Relaxed structures from a DFT study of B on Si's site at the Si core of the basal 90° Shockley partial in SiC (P63mc)

They can include metastable forms and reference structures, such as a clean host or a free molecule. Learned potentials proposed many of the starting structures, and made any amorphous part.

The defect in the dipole's cell (BC448Si447, charge +2, net moment 1 μB), relaxed in r2SCAN:
896
Lattice="19.5527 -20.1928 -1.5565 17.7566 20.1928 1.5522 0 0 12.3107" pbc="T T T"
Si 8.974 -2.386 -0.185
C 8.889 -5.504 -0.063
C 17.57 -17.965 -0.002
Si 19.369 -17.34 0
C 19.45 -15.449 -0.005
Si 15.94 -14.791 -0.004
Si 21.242 -14.823 -0.007
C 15.968 -12.906 -0.007
C 21.281 -12.921 -0.011
Si 14.206 -12.274 -0.009
Si 19.511 -12.287 -0.009
Si 24.852 -12.312 -0.019
C 14.203 -10.405 -0.011
C 19.52 -10.396 -0.011
C 24.865 -10.398 -0.014
Si 12.429 -9.79 -0.014
Si 17.742 -9.766 -0.011
Si 23.084 -9.757 -0.012
Si 28.433 -9.766 -0.016
C 12.412 -7.918 -0.019
C 17.721 -7.874 -0.011
C 23.077 -7.843 -0.012
C 28.442 -7.832 -0.01
Si 8.883 -7.351 -0.035
Si 14.171 -7.282 -0.013
Si 19.49 -7.242 -0.011
Si 24.859 -7.202 -0.012
Si 30.235 -7.214 -0.014
C 14.131 -5.407 -0.01
C 19.439 -5.351 -0.011
C 24.834 -5.282 -0.01
C 30.262 -5.293 -0.016
Si 10.645 -4.886 -0.019
Si 5.407 -4.811 -0.02
Si 15.875 -4.749 -0.009
Si 21.203 -4.709 -0.014
Si 32.08 -4.691 -0.006
Si 26.622 -4.622 0.021
C 10.653 -3.056 -0.01
C 5.487 -2.925 -0.017
C 15.777 -2.857 -0.003
C 21.094 -2.811 -0.02
C 32.159 -2.778 -0.007
Si 13.99 -2.254 0.001
Si 3.787 -2.237 0.015
Si 19.269 -2.199 -0.012
Si 24.657 -2.128 -0.004
Si 30.384 -2.09 -0.042
C 13.789 -0.367 0.025
C 19.068 -0.313 -0.011
C 35.993 -0.303 0.011
C 26.578 -2.667 0.066
C 4.049 -0.345 0.077
Si 5.93 0.244 0.126
Si 11.992 0.228 0.07
Si 27.207 0.567 0.334
Si 9.406 0.204 1.202
C 8.07 -3.027 1.363
Si 25.101 0.54 1.386
C 8.967 2.095 1.414
C 20.224 -17.98 1.541
Si 22.038 -17.362 1.542
C 22.116 -15.466 1.533
C 16.801 -15.432 1.535
Si 23.919 -14.852 1.524
Si 18.584 -14.806 1.533
C 13.324 -12.886 1.532
C 18.62 -12.912 1.53
C 23.951 -12.939 1.522
Si 16.856 -12.28 1.53
Si 22.178 -12.296 1.527
C 11.548 -10.413 1.526
C 16.858 -10.399 1.528
C 22.19 -10.394 1.527
C 27.539 -10.409 1.522
Si 9.772 -9.804 1.522
Si 15.084 -9.776 1.528
Si 20.408 -9.762 1.528
Si 25.76 -9.758 1.524
C 9.765 -7.943 1.511
C 15.063 -7.894 1.525
C 20.392 -7.861 1.528
C 25.763 -7.831 1.527
Si 11.529 -7.324 1.525
Si 16.824 -7.257 1.528
Si 22.168 -7.227 1.527
Si 27.549 -7.192 1.531
C 6.255 -5.455 1.517
C 11.51 -5.464 1.529
C 16.775 -5.372 1.529
C 22.123 -5.329 1.526
C 27.559 -5.262 1.54
Si 8.029 -4.875 1.457
Si 13.242 -4.787 1.528
Si 18.528 -4.727 1.528
Si 23.895 -4.679 1.526
Si 29.388 -4.658 1.53
C 2.883 -2.869 1.546
C 13.169 -2.897 1.539
C 18.418 -2.833 1.528
C 23.79 -2.778 1.522
C 29.46 -2.747 1.53
Si 6.371 -2.357 1.528
Si 11.396 -2.311 1.525
Si 16.612 -2.217 1.537
Si 21.946 -2.178 1.522
Si 33.11 -2.181 1.539
C 21.721 -0.293 1.513
C 33.332 -0.283 1.533
Si 19.904 0.33 1.529
Si 35.156 0.34 1.545
Si 29.947 0.412 1.489
C 14.386 2.178 1.548
C 19.732 2.22 1.534
C 24.919 2.386 1.538
Si 5.18 2.796 1.548
Si 10.753 2.756 1.515
Si 16.155 2.822 1.542
Si 21.47 2.869 1.53
C 5.246 4.697 1.538
C 10.688 4.66 1.53
C 16.07 4.712 1.539
C 21.399 4.75 1.538
Si 7.055 5.306 1.509
Si 12.469 5.315 1.538
Si 17.837 5.357 1.538
Si 23.144 5.411 1.544
Si 28.43 5.452 1.543
C 7.076 7.229 1.527
C 12.444 7.226 1.54
C 17.799 7.251 1.541
C 23.12 7.285 1.543
C 28.429 7.313 1.541
Si 10.654 7.851 1.538
Si 16.012 7.87 1.542
Si 21.34 7.892 1.541
Si 26.653 7.918 1.545
C 10.658 9.772 1.542
C 16.006 9.766 1.544
C 21.329 9.767 1.541
C 26.645 9.775 1.537
Si 14.228 10.402 1.544
Si 19.556 10.398 1.543
Si 24.867 10.386 1.539
C 14.249 12.312 1.548
C 19.57 12.289 1.546
C 24.866 12.251 1.535
Si 16.039 12.93 1.549
Si 21.346 12.901 1.543
C 21.387 14.782 1.545
Si 27.666 -2.103 1.585
C 11.157 -0.422 1.592
C 1.336 -0.316 1.561
C 16.4 -0.331 1.553
Si 3.148 0.303 1.574
Si 14.573 0.285 1.58
C 3.348 2.194 1.556
C 30.089 2.288 1.565
Si 31.864 2.902 1.552
Si 26.657 3.013 1.58
C 31.92 4.779 1.551
C 26.666 4.853 1.568
C 16.092 14.827 1.554
Si 17.89 15.45 1.554
C 17.997 17.348 1.562
Si 16.251 17.993 1.562
C 28.182 -0.236 1.684
C 6.742 -0.522 1.761
C 8.275 -0.526 2.473
Si 8.807 -2.357 2.906
Si 8.882 -7.338 3.045
C 8.878 -5.479 3.02
Si 10.618 -4.831 3.049
Si 24.692 -2.126 3.032
C 30.759 -0.25 3.041
C 24.438 -0.236 2.981
Si 22.562 0.365 3.036
Si 7.941 2.718 2.973
C 7.953 4.641 3.027
C 17.566 -17.964 3.077
Si 19.365 -17.339 3.078
C 19.447 -15.448 3.073
Si 15.949 -14.781 3.074
Si 21.24 -14.822 3.07
C 15.973 -12.9 3.071
C 21.28 -12.92 3.067
Si 14.208 -12.274 3.071
Si 19.51 -12.287 3.069
Si 24.854 -12.314 3.059
C 14.205 -10.406 3.068
C 19.519 -10.396 3.068
C 24.866 -10.399 3.063
Si 12.431 -9.795 3.065
Si 17.741 -9.766 3.068
Si 23.084 -9.758 3.065
Si 28.432 -9.764 3.063
C 12.418 -7.928 3.059
C 17.72 -7.875 3.067
C 23.078 -7.844 3.066
C 28.441 -7.83 3.071
Si 14.173 -7.284 3.063
Si 19.489 -7.242 3.067
Si 24.859 -7.204 3.065
Si 30.234 -7.211 3.076
C 14.134 -5.408 3.063
C 19.438 -5.352 3.067
C 24.836 -5.287 3.063
C 30.26 -5.287 3.085
Si 5.408 -4.816 3.067
Si 15.875 -4.747 3.068
Si 21.201 -4.71 3.064
Si 32.086 -4.702 3.08
Si 26.625 -4.628 3.068
C 5.492 -2.939 3.075
C 10.575 -2.937 3.056
C 15.774 -2.854 3.074
C 21.089 -2.815 3.06
C 32.172 -2.797 3.089
C 26.585 -2.684 3.064
Si 3.781 -2.247 3.085
Si 13.981 -2.248 3.083
Si 19.267 -2.2 3.067
Si 30.401 -2.135 3.08
C 13.704 -0.366 3.137
C 3.965 -0.349 3.117
C 19.062 -0.315 3.063
C 35.988 -0.301 3.091
Si 0.5 0.323 3.104
Si 17.253 0.312 3.08
Si 32.555 0.376 3.084
C 6.065 2.131 3.071
C 11.664 2.12 3.086
C 17.076 2.204 3.077
C 22.362 2.248 3.071
C 32.701 2.258 3.091
C 27.526 2.379 3.129
Si 13.454 2.782 3.088
Si 18.827 2.845 3.072
Si 24.069 2.938 3.086
Si 34.487 2.876 3.088
Si 29.283 3.001 3.086
C 13.378 4.681 3.079
C 18.743 4.73 3.076
C 24.033 4.803 3.092
C 29.299 4.843 3.086
Si 9.758 5.277 3.065
Si 15.157 5.335 3.08
Si 20.499 5.377 3.076
Si 31.071 5.439 3.086
Si 25.78 5.456 3.1
C 9.757 7.208 3.075
C 15.122 7.239 3.08
C 20.464 7.264 3.079
C 25.771 7.315 3.088
Si 7.977 7.86 3.07
Si 13.333 7.859 3.081
Si 18.682 7.88 3.079
Si 23.992 7.91 3.082
Si 29.311 7.92 3.082
C 13.332 9.768 3.083
C 18.672 9.767 3.082
C 23.983 9.772 3.078
Si 11.553 10.415 3.082
Si 16.897 10.4 3.083
Si 22.21 10.394 3.08
C 11.568 12.342 3.087
C 16.917 12.299 3.087
C 22.216 12.272 3.081
Si 13.366 12.949 3.087
Si 18.699 12.919 3.086
Si 23.99 12.871 3.074
C 18.75 14.81 3.09
C 13.408 14.855 3.091
Si 20.537 15.429 3.087
Si 15.22 15.466 3.093
C 15.319 17.368 3.098
Si 18.907 17.98 3.101
Si 5.763 0.24 3.15
Si 11.822 0.22 3.186
Si 27.816 0.582 3.331
Si 8.338 0.214 4.295
C 8.056 -3.006 4.497
C 8.795 2.081 4.504
C 20.22 -17.978 4.617
Si 22.034 -17.359 4.617
C 22.114 -15.464 4.608
C 16.799 -15.435 4.613
Si 23.917 -14.85 4.599
Si 18.583 -14.807 4.613
C 13.322 -12.891 4.61
C 18.62 -12.913 4.609
C 23.951 -12.938 4.598
Si 16.856 -12.28 4.61
Si 22.177 -12.296 4.604
C 11.548 -10.414 4.605
C 16.858 -10.399 4.608
C 22.19 -10.394 4.605
C 27.538 -10.41 4.599
Si 9.773 -9.806 4.598
Si 15.084 -9.775 4.607
Si 20.409 -9.761 4.606
Si 25.76 -9.758 4.602
C 9.766 -7.945 4.584
C 15.062 -7.893 4.604
C 20.394 -7.86 4.606
C 25.761 -7.83 4.605
Si 11.528 -7.322 4.589
Si 16.824 -7.256 4.606
Si 22.17 -7.225 4.604
Si 27.543 -7.187 4.61
C 6.256 -5.461 4.599
C 11.508 -5.459 4.582
C 16.774 -5.372 4.607
C 22.129 -5.324 4.603
C 27.536 -5.245 4.62
Si 8.02 -4.867 4.556
Si 13.248 -4.798 4.602
Si 18.527 -4.727 4.606
Si 23.905 -4.673 4.599
Si 29.34 -4.62 4.614
C 2.884 -2.863 4.626
C 13.183 -2.918 4.611
C 18.417 -2.833 4.606
C 23.819 -2.765 4.587
C 29.341 -2.638 4.617
Si 11.415 -2.364 4.625
Si 6.375 -2.298 4.611
Si 16.614 -2.218 4.612
Si 21.954 -2.176 4.592
Si 33.122 -2.181 4.622
C 16.414 -0.331 4.619
C 21.713 -0.293 4.568
C 33.34 -0.283 4.631
Si 14.599 0.287 4.637
Si 19.899 0.329 4.594
Si 35.153 0.34 4.632
Si 25.129 0.407 4.569
Si 30.033 0.541 4.55
C 3.361 2.189 4.641
C 14.401 2.18 4.621
C 19.726 2.22 4.609
C 24.965 2.291 4.618
C 30.121 2.373 4.631
Si 10.684 2.684 4.598
Si 5.2 2.782 4.631
Si 16.163 2.825 4.617
Si 21.462 2.87 4.607
Si 31.894 2.94 4.63
C 10.655 4.619 4.61
C 5.253 4.687 4.618
C 16.074 4.714 4.617
C 21.396 4.752 4.614
C 26.664 4.838 4.641
C 31.932 4.803 4.627
Si 7.062 5.293 4.589
Si 12.452 5.295 4.615
Si 17.84 5.358 4.616
Si 23.137 5.424 4.619
Si 28.426 5.455 4.632
C 7.079 7.221 4.605
C 12.436 7.216 4.617
C 17.8 7.252 4.618
C 23.116 7.293 4.62
C 28.426 7.315 4.624
Si 10.652 7.852 4.615
Si 16.013 7.871 4.619
Si 21.337 7.895 4.618
Si 26.651 7.922 4.624
C 10.657 9.773 4.619
C 16.007 9.767 4.621
C 21.327 9.769 4.619
C 26.644 9.776 4.615
Si 14.229 10.404 4.622
Si 19.555 10.399 4.621
Si 24.867 10.389 4.616
C 14.249 12.313 4.626
C 19.569 12.289 4.624
C 24.867 12.256 4.612
Si 16.04 12.93 4.626
Si 21.345 12.9 4.621
C 16.092 14.827 4.631
C 21.386 14.781 4.624
Si 17.89 15.451 4.631
C 17.996 17.351 4.639
Si 16.248 17.993 4.64
Si 27.41 -2.087 4.655
C 6.591 -0.402 4.691
C 1.345 -0.316 4.653
Si 3.174 0.298 4.675
Si 26.666 2.99 4.662
C 11.026 -0.535 4.835
C 26.967 -0.224 4.754
C 9.483 -0.555 5.513
Si 8.974 -2.386 5.971
Si 21.241 -14.824 6.149
C 15.967 -12.907 6.148
C 21.28 -12.921 6.145
Si 14.205 -12.276 6.149
Si 19.511 -12.287 6.147
Si 24.852 -12.312 6.136
C 14.203 -10.406 6.146
C 19.52 -10.396 6.145
C 24.865 -10.398 6.141
Si 12.429 -9.79 6.143
Si 17.742 -9.766 6.146
Si 23.084 -9.758 6.143
Si 28.433 -9.765 6.139
C 12.412 -7.918 6.137
C 17.721 -7.874 6.145
C 23.077 -7.844 6.144
C 28.441 -7.831 6.145
Si 8.883 -7.351 6.12
Si 14.171 -7.282 6.143
Si 19.49 -7.242 6.144
Si 24.858 -7.203 6.144
Si 30.234 -7.211 6.142
C 8.889 -5.504 6.093
C 14.131 -5.407 6.145
C 19.439 -5.35 6.144
C 24.832 -5.285 6.146
C 30.258 -5.285 6.142
Si 10.645 -4.887 6.136
Si 5.407 -4.811 6.136
Si 15.875 -4.749 6.146
Si 21.203 -4.708 6.141
C 10.653 -3.056 6.146
C 5.487 -2.925 6.139
C 21.094 -2.81 6.136
Si 19.269 -2.199 6.143
Si 30.376 -2.128 6.149
C 19.069 -0.313 6.145
C 24.272 -0.26 6.079
C 30.635 -0.227 6.143
Si 22.503 0.357 6.112
C 11.691 2.121 6.141
C 22.352 2.248 6.141
Si 7.952 2.722 6.092
Si 24.06 2.947 6.14
C 7.956 4.645 6.127
Si 9.759 5.281 6.144
Si 7.977 7.86 6.147
C 17.564 -17.965 6.156
Si 19.366 -17.341 6.156
C 19.448 -15.45 6.152
Si 15.939 -14.792 6.152
Si 32.081 -4.695 6.15
Si 26.62 -4.629 6.177
C 15.777 -2.857 6.152
C 32.157 -2.785 6.152
C 26.573 -2.68 6.226
Si 13.99 -2.254 6.156
Si 3.787 -2.237 6.17
Si 24.651 -2.126 6.153
C 13.789 -0.367 6.18
C 4.049 -0.345 6.232
C 35.98 -0.302 6.173
Si 11.992 0.228 6.225
Si 0.487 0.324 6.182
Si 17.246 0.311 6.161
Si 32.503 0.377 6.156
C 6.096 2.14 6.187
C 17.073 2.203 6.158
C 32.691 2.256 6.168
C 27.515 2.368 6.212
Si 13.467 2.794 6.151
Si 18.826 2.843 6.152
Si 34.483 2.873 6.169
Si 29.266 2.962 6.185
C 13.383 4.688 6.154
C 18.743 4.729 6.155
C 24.03 4.808 6.15
C 29.294 4.819 6.172
Si 15.16 5.338 6.154
Si 20.499 5.376 6.154
Si 31.064 5.431 6.167
Si 25.779 5.456 6.171
C 9.758 7.21 6.152
C 15.124 7.241 6.157
C 20.464 7.263 6.157
C 25.771 7.314 6.164
Si 13.334 7.859 6.155
Si 18.681 7.88 6.158
Si 23.992 7.91 6.159
Si 29.311 7.92 6.163
C 13.333 9.767 6.159
C 18.671 9.767 6.16
C 23.983 9.772 6.156
Si 11.555 10.412 6.159
Si 16.897 10.4 6.161
Si 22.209 10.394 6.158
C 11.572 12.334 6.165
C 16.916 12.3 6.165
C 22.216 12.271 6.159
Si 13.368 12.946 6.167
Si 18.698 12.92 6.164
Si 23.99 12.868 6.153
C 18.749 14.811 6.169
C 13.414 14.85 6.172
Si 20.537 15.432 6.166
Si 15.223 15.464 6.172
C 15.325 17.366 6.178
Si 18.907 17.98 6.182
Si 5.931 0.244 6.282
Si 27.183 0.562 6.476
Si 9.406 0.204 7.358
C 8.07 -3.027 7.518
Si 25.078 0.551 7.54
Si 8.029 -4.875 7.613
C 8.967 2.095 7.569
C 20.224 -17.98 7.696
Si 22.038 -17.362 7.697
C 22.115 -15.466 7.688
C 16.798 -15.435 7.69
Si 23.919 -14.852 7.679
Si 18.582 -14.807 7.689
C 13.32 -12.897 7.688
C 18.619 -12.913 7.686
C 23.951 -12.939 7.678
Si 16.854 -12.283 7.687
Si 22.178 -12.296 7.682
C 11.549 -10.414 7.683
C 16.858 -10.401 7.685
C 22.19 -10.394 7.682
C 27.539 -10.409 7.678
Si 9.773 -9.806 7.678
Si 15.084 -9.777 7.684
Si 20.408 -9.762 7.684
Si 25.76 -9.758 7.68
C 9.765 -7.944 7.666
C 15.063 -7.895 7.681
C 20.393 -7.861 7.683
C 25.763 -7.831 7.682
Si 11.53 -7.324 7.681
Si 16.824 -7.257 7.683
Si 22.168 -7.228 7.682
Si 27.549 -7.194 7.688
C 6.255 -5.455 7.672
C 11.51 -5.465 7.684
C 16.774 -5.372 7.685
C 22.123 -5.329 7.681
C 27.558 -5.264 7.698
Si 13.242 -4.787 7.683
Si 18.528 -4.727 7.683
Si 23.894 -4.68 7.682
Si 29.386 -4.659 7.699
C 2.883 -2.869 7.701
C 13.169 -2.897 7.695
C 18.418 -2.833 7.683
C 23.789 -2.778 7.68
C 29.454 -2.744 7.711
Si 6.371 -2.357 7.683
Si 11.396 -2.311 7.68
Si 16.612 -2.217 7.692
Si 21.944 -2.178 7.679
Si 33.098 -2.179 7.703
Si 27.655 -2.123 7.741
C 11.157 -0.421 7.747
C 1.335 -0.316 7.715
C 16.4 -0.331 7.709
C 21.718 -0.291 7.672
C 33.295 -0.279 7.71
Si 3.148 0.303 7.729
Si 14.573 0.285 7.735
Si 19.902 0.33 7.686
Si 35.139 0.341 7.711
C 3.348 2.194 7.712
C 14.386 2.178 7.703
C 19.732 2.221 7.69
C 30.085 2.288 7.711
C 24.912 2.394 7.691
Si 5.18 2.796 7.703
Si 10.753 2.757 7.67
Si 16.155 2.822 7.697
Si 21.468 2.87 7.686
Si 31.862 2.903 7.709
Si 26.649 3.023 7.72
C 5.246 4.697 7.693
C 10.688 4.66 7.686
C 16.07 4.712 7.695
C 21.399 4.751 7.694
C 31.917 4.778 7.705
C 26.664 4.856 7.722
Si 7.055 5.306 7.665
Si 12.469 5.315 7.693
Si 17.837 5.357 7.694
Si 23.143 5.412 7.699
Si 28.43 5.449 7.713
C 7.076 7.229 7.682
C 12.444 7.227 7.695
C 17.799 7.252 7.696
C 23.119 7.286 7.698
C 28.429 7.31 7.705
Si 10.654 7.852 7.693
Si 16.012 7.871 7.697
Si 21.339 7.892 7.696
Si 26.653 7.918 7.703
C 10.657 9.773 7.697
C 16.006 9.766 7.7
C 21.328 9.767 7.697
C 26.645 9.775 7.693
Si 14.228 10.402 7.701
Si 19.556 10.398 7.699
Si 24.867 10.386 7.694
C 14.249 12.312 7.706
C 19.57 12.289 7.702
C 24.866 12.251 7.69
Si 16.039 12.93 7.705
Si 21.346 12.901 7.699
C 16.09 14.828 7.711
C 21.387 14.782 7.701
Si 17.889 15.451 7.71
C 17.993 17.35 7.718
Si 16.245 17.993 7.72
C 28.156 -0.245 7.831
Si 29.929 0.421 7.75
C 6.742 -0.522 7.916
C 8.275 -0.526 8.628
Si 8.807 -2.357 9.061
C 24.447 -0.234 9.146
Si 7.941 2.718 9.128
C 17.567 -17.964 9.232
Si 19.365 -17.339 9.232
C 19.447 -15.448 9.228
Si 15.941 -14.793 9.23
Si 21.24 -14.822 9.225
C 15.968 -12.908 9.226
C 21.279 -12.92 9.222
Si 14.205 -12.28 9.227
Si 19.51 -12.287 9.224
Si 24.854 -12.314 9.214
C 14.204 -10.41 9.223
C 19.519 -10.396 9.223
C 24.866 -10.399 9.218
Si 12.432 -9.795 9.22
Si 17.741 -9.767 9.223
Si 23.084 -9.758 9.221
Si 28.432 -9.765 9.219
C 12.418 -7.928 9.215
C 17.72 -7.875 9.222
C 23.077 -7.845 9.221
C 28.441 -7.831 9.228
Si 8.883 -7.338 9.2
Si 14.173 -7.284 9.218
Si 19.489 -7.243 9.222
Si 24.859 -7.205 9.221
Si 30.235 -7.213 9.232
C 8.878 -5.479 9.175
C 14.134 -5.407 9.218
C 19.437 -5.352 9.222
C 24.835 -5.288 9.219
C 30.26 -5.291 9.244
Si 5.408 -4.817 9.222
Si 10.618 -4.831 9.204
Si 15.875 -4.747 9.223
Si 21.2 -4.71 9.22
Si 32.078 -4.69 9.237
Si 26.624 -4.631 9.227
C 5.493 -2.939 9.23
C 10.575 -2.937 9.211
C 15.774 -2.854 9.229
C 21.088 -2.815 9.216
C 26.584 -2.684 9.226
Si 3.782 -2.247 9.24
Si 13.981 -2.248 9.238
Si 19.266 -2.2 9.222
Si 24.692 -2.13 9.191
C 19.06 -0.315 9.22
C 35.99 -0.301 9.244
Si 17.252 0.312 9.236
Si 22.559 0.367 9.194
C 6.065 2.131 9.226
C 11.664 2.12 9.241
C 17.076 2.204 9.233
C 22.361 2.249 9.227
C 32.694 2.26 9.249
Si 13.454 2.782 9.243
Si 18.827 2.845 9.228
Si 24.067 2.943 9.242
Si 34.481 2.875 9.246
C 7.953 4.641 9.182
C 13.378 4.681 9.234
C 18.743 4.731 9.231
C 24.032 4.805 9.249
Si 9.758 5.277 9.22
Si 15.157 5.335 9.235
Si 20.499 5.377 9.232
Si 31.064 5.424 9.245
C 9.757 7.208 9.23
C 15.122 7.239 9.236
C 20.464 7.264 9.234
C 25.77 7.313 9.244
Si 7.977 7.86 9.225
Si 13.333 7.859 9.237
Si 18.681 7.88 9.235
Si 23.992 7.91 9.238
Si 29.311 7.919 9.241
C 13.332 9.768 9.239
C 18.672 9.767 9.237
C 23.983 9.772 9.234
Si 11.553 10.416 9.237
Si 16.897 10.4 9.239
Si 22.21 10.394 9.235
C 11.567 12.343 9.242
C 16.917 12.3 9.242
C 22.216 12.272 9.236
Si 18.699 12.919 9.241
Si 23.99 12.87 9.229
Si 13.365 12.951 9.244
C 18.75 14.81 9.246
C 13.405 14.858 9.25
Si 20.537 15.429 9.243
Si 15.217 15.468 9.25
C 32.155 -2.777 9.251
Si 30.381 -2.092 9.287
C 13.704 -0.366 9.293
C 3.967 -0.349 9.271
Si 5.763 0.24 9.305
Si 11.822 0.219 9.342
Si 0.5 0.322 9.257
Si 32.51 0.385 9.27
C 27.512 2.37 9.276
Si 29.304 2.938 9.264
C 29.297 4.799 9.256
Si 25.778 5.455 9.258
C 15.311 17.373 9.257
Si 18.907 17.98 9.257
C 30.635 -0.167 9.387
Si 27.614 0.582 9.365
Si 8.338 0.214 10.45
C 9.766 -7.946 10.739
Si 11.528 -7.322 10.744
C 11.508 -5.459 10.737
Si 8.02 -4.867 10.712
C 8.056 -3.006 10.652
C 23.818 -2.765 10.743
Si 21.954 -2.177 10.748
C 21.714 -0.293 10.724
Si 19.899 0.33 10.75
Si 25.139 0.415 10.734
C 8.795 2.081 10.659
Si 7.063 5.293 10.744
C 20.223 -17.978 10.771
Si 22.035 -17.359 10.772
C 22.115 -15.464 10.763
C 16.799 -15.435 10.769
Si 18.583 -14.807 10.767
Si 23.918 -14.85 10.754
C 13.321 -12.897 10.766
C 18.619 -12.913 10.764
C 23.951 -12.938 10.753
Si 16.854 -12.283 10.764
Si 22.177 -12.296 10.759
C 11.549 -10.414 10.758
C 16.858 -10.401 10.762
C 22.19 -10.394 10.76
C 27.538 -10.41 10.755
Si 9.773 -9.806 10.753
Si 15.084 -9.776 10.761
Si 20.409 -9.761 10.761
Si 25.76 -9.758 10.758
C 15.062 -7.893 10.759
C 20.394 -7.86 10.761
C 25.761 -7.831 10.761
Si 16.824 -7.257 10.761
Si 22.17 -7.225 10.76
Si 27.543 -7.188 10.766
C 6.256 -5.461 10.754
C 16.774 -5.372 10.762
C 22.129 -5.325 10.758
C 27.535 -5.247 10.777
Si 13.248 -4.798 10.757
Si 18.527 -4.727 10.761
Si 23.904 -4.674 10.755
Si 29.342 -4.624 10.773
C 2.886 -2.864 10.781
C 13.183 -2.918 10.766
C 18.417 -2.834 10.762
C 29.333 -2.659 10.78
Si 11.415 -2.364 10.781
Si 6.375 -2.298 10.766
Si 16.613 -2.218 10.768
Si 33.126 -2.174 10.778
Si 27.434 -2.087 10.81
C 6.591 -0.402 10.846
C 1.349 -0.316 10.806
C 16.413 -0.331 10.774
C 33.353 -0.279 10.781
Si 3.176 0.298 10.829
Si 14.598 0.287 10.793
Si 35.157 0.339 10.784
B 30.32 0.597 10.787
C 3.362 2.189 10.795
C 14.401 2.18 10.776
C 19.727 2.22 10.765
C 30.115 2.199 10.792
C 24.966 2.294 10.774
Si 10.684 2.683 10.754
Si 5.2 2.782 10.786
Si 16.163 2.825 10.772
Si 21.463 2.87 10.764
Si 31.872 2.909 10.789
Si 26.667 2.99 10.831
C 10.655 4.619 10.765
C 5.253 4.687 10.773
C 16.074 4.714 10.772
C 21.396 4.752 10.77
C 26.665 4.834 10.796
C 31.918 4.78 10.784
Si 12.452 5.295 10.77
Si 17.84 5.358 10.771
Si 23.137 5.423 10.776
Si 28.429 5.44 10.791
C 7.079 7.221 10.76
C 12.436 7.216 10.773
C 17.8 7.252 10.773
C 23.115 7.293 10.776
C 28.427 7.305 10.779
Si 10.652 7.852 10.77
Si 16.013 7.871 10.774
Si 21.337 7.895 10.774
Si 26.653 7.917 10.78
C 10.657 9.773 10.774
C 16.006 9.767 10.777
C 21.327 9.769 10.774
C 26.645 9.773 10.77
Si 14.229 10.404 10.777
Si 19.555 10.399 10.776
Si 24.868 10.388 10.771
C 14.249 12.314 10.781
C 19.57 12.288 10.779
C 24.867 12.255 10.767
Si 16.039 12.931 10.781
Si 21.345 12.9 10.777
C 16.091 14.828 10.785
C 21.386 14.78 10.779
Si 17.89 15.452 10.786
C 17.996 17.351 10.794
Si 16.248 17.994 10.795
C 27.065 -0.204 10.892
C 11.026 -0.534 10.991
C 9.483 -0.555 11.668
C 24.285 -0.262 12.232
C 30.639 -0.169 12.171
Si 7.952 2.722 12.247
Si 0.493 0.324 12.334
Si 17.246 0.311 12.316
Si 22.511 0.355 12.266
Si 32.514 0.379 12.3
C 6.096 2.14 12.342
C 11.69 2.121 12.297
C 17.073 2.203 12.313
C 22.356 2.246 12.296
C 32.697 2.257 12.324
Si 13.467 2.794 12.306
Si 18.826 2.842 12.308
Si 24.064 2.944 12.302
Si 29.282 2.915 12.326
Si 34.483 2.873 12.323
C 7.957 4.645 12.282
C 13.383 4.688 12.309
C 18.743 4.729 12.31
C 24.031 4.805 12.307
C 29.299 4.791 12.318
Si 9.759 5.281 12.3
Si 15.16 5.338 12.309
Si 20.499 5.376 12.31
Si 31.061 5.422 12.322
Si 25.78 5.451 12.329
C 9.758 7.21 12.307
C 15.124 7.24 12.312
C 20.464 7.263 12.313
C 25.77 7.311 12.319
Si 7.977 7.86 12.302
Si 13.334 7.858 12.311
Si 18.681 7.88 12.313
Si 23.992 7.909 12.315
Si 29.312 7.92 12.315
C 13.333 9.766 12.314
C 18.671 9.767 12.315
C 23.984 9.771 12.311
Si 11.555 10.411 12.315
Si 16.897 10.4 12.316
Si 22.21 10.393 12.313
C 11.573 12.332 12.32
C 16.917 12.3 12.32
C 22.216 12.271 12.314
Si 13.367 12.949 12.321
Si 18.699 12.92 12.319
Si 23.991 12.868 12.308
C 18.75 14.811 12.323
C 13.412 14.856 12.326
Si 20.538 15.431 12.321
Si 15.223 15.466 12.326
C 15.327 17.367 12.333
Si 18.909 17.98 12.336
C 27.517 2.371 12.373
